Relaxed structures from a DFT study of rutile TiO2; (110) film at -2% biaxial strain

They can include metastable forms, forms that only their symmetry keeps from distorting, and reference structures, such as a clean host or a free molecule. Many lattices were held, and may come from another functional. Learned potentials proposed many of the starting structures, and made any amorphous part.

A crystal, started in the rutile structure (TiO2), relaxed in r2SCAN+rVV10 while clamped as a (110) film:
{"group": "Imma", "cell": {"a": 6.353, "b": 11.566, "c": 6.562}, "sites": [["O", "8f", 0.1964, 0, 0], ["O", "8h", 0, 0.1238, 0.699], ["O", "8h", 0, 0.1257, 0.3057], ["O", "8i", 0.1965, 0.25, 0.0002], ["Ti", "4b", 0, 0, 0.5], ["Ti", "4e", 0, 0.25, 0.5218], ["Ti", "8h", 0, 0.125, 0.0169]]}

A crystal, started in the rutile structure (TiO2), relaxed in LDA while clamped as a (110) film:
{"group": "Imma", "cell": {"a": 6.308, "b": 11.443, "c": 6.508}, "sites": [["O", "8f", 0.1968, 0, 0], ["O", "8h", 0, 0.1235, 0.6999], ["O", "8h", 0, 0.1261, 0.3055], ["O", "8i", 0.1969, 0.25, 0.9996], ["Ti", "4b", 0, 0, 0.5], ["Ti", "4e", 0, 0.25, 0.5199], ["Ti", "8h", 0, 0.125, 0.015]]}

A crystal, started in the rutile structure (TiO2), loosely relaxed in PBEsol while clamped as a (110) film:
{"group": "Imma", "cell": {"a": 6.366, "b": 11.522, "c": 6.587}, "sites": [["O", "8f", 0.1963, 0, 0.5], ["O", "8h", 0, 0.1234, 0.8011], ["O", "8h", 0, 0.1259, 0.1936], ["O", "8i", 0.1964, 0.25, 0.5], ["Ti", "4a", 0, 0, 0], ["Ti", "4e", 0, 0.25, 0.975], ["Ti", "8h", 0, 0.125, 0.4799]]}

A crystal, started in the rutile structure (TiO2), loosely relaxed in PBEsol while clamped as a (110) film:
{"group": "Amm2", "cell": {"a": 2.88, "b": 6.366, "c": 6.557}, "sites": [["O", "2a", 0, 0, 0.2938], ["O", "2a", 0, 0, 0.6873], ["O", "4e", 0.5, 0.1965, 0.9889], ["Ti", "2a", 0, 0, 0.0017], ["Ti", "2b", 0.5, 0, 0.4978]]}
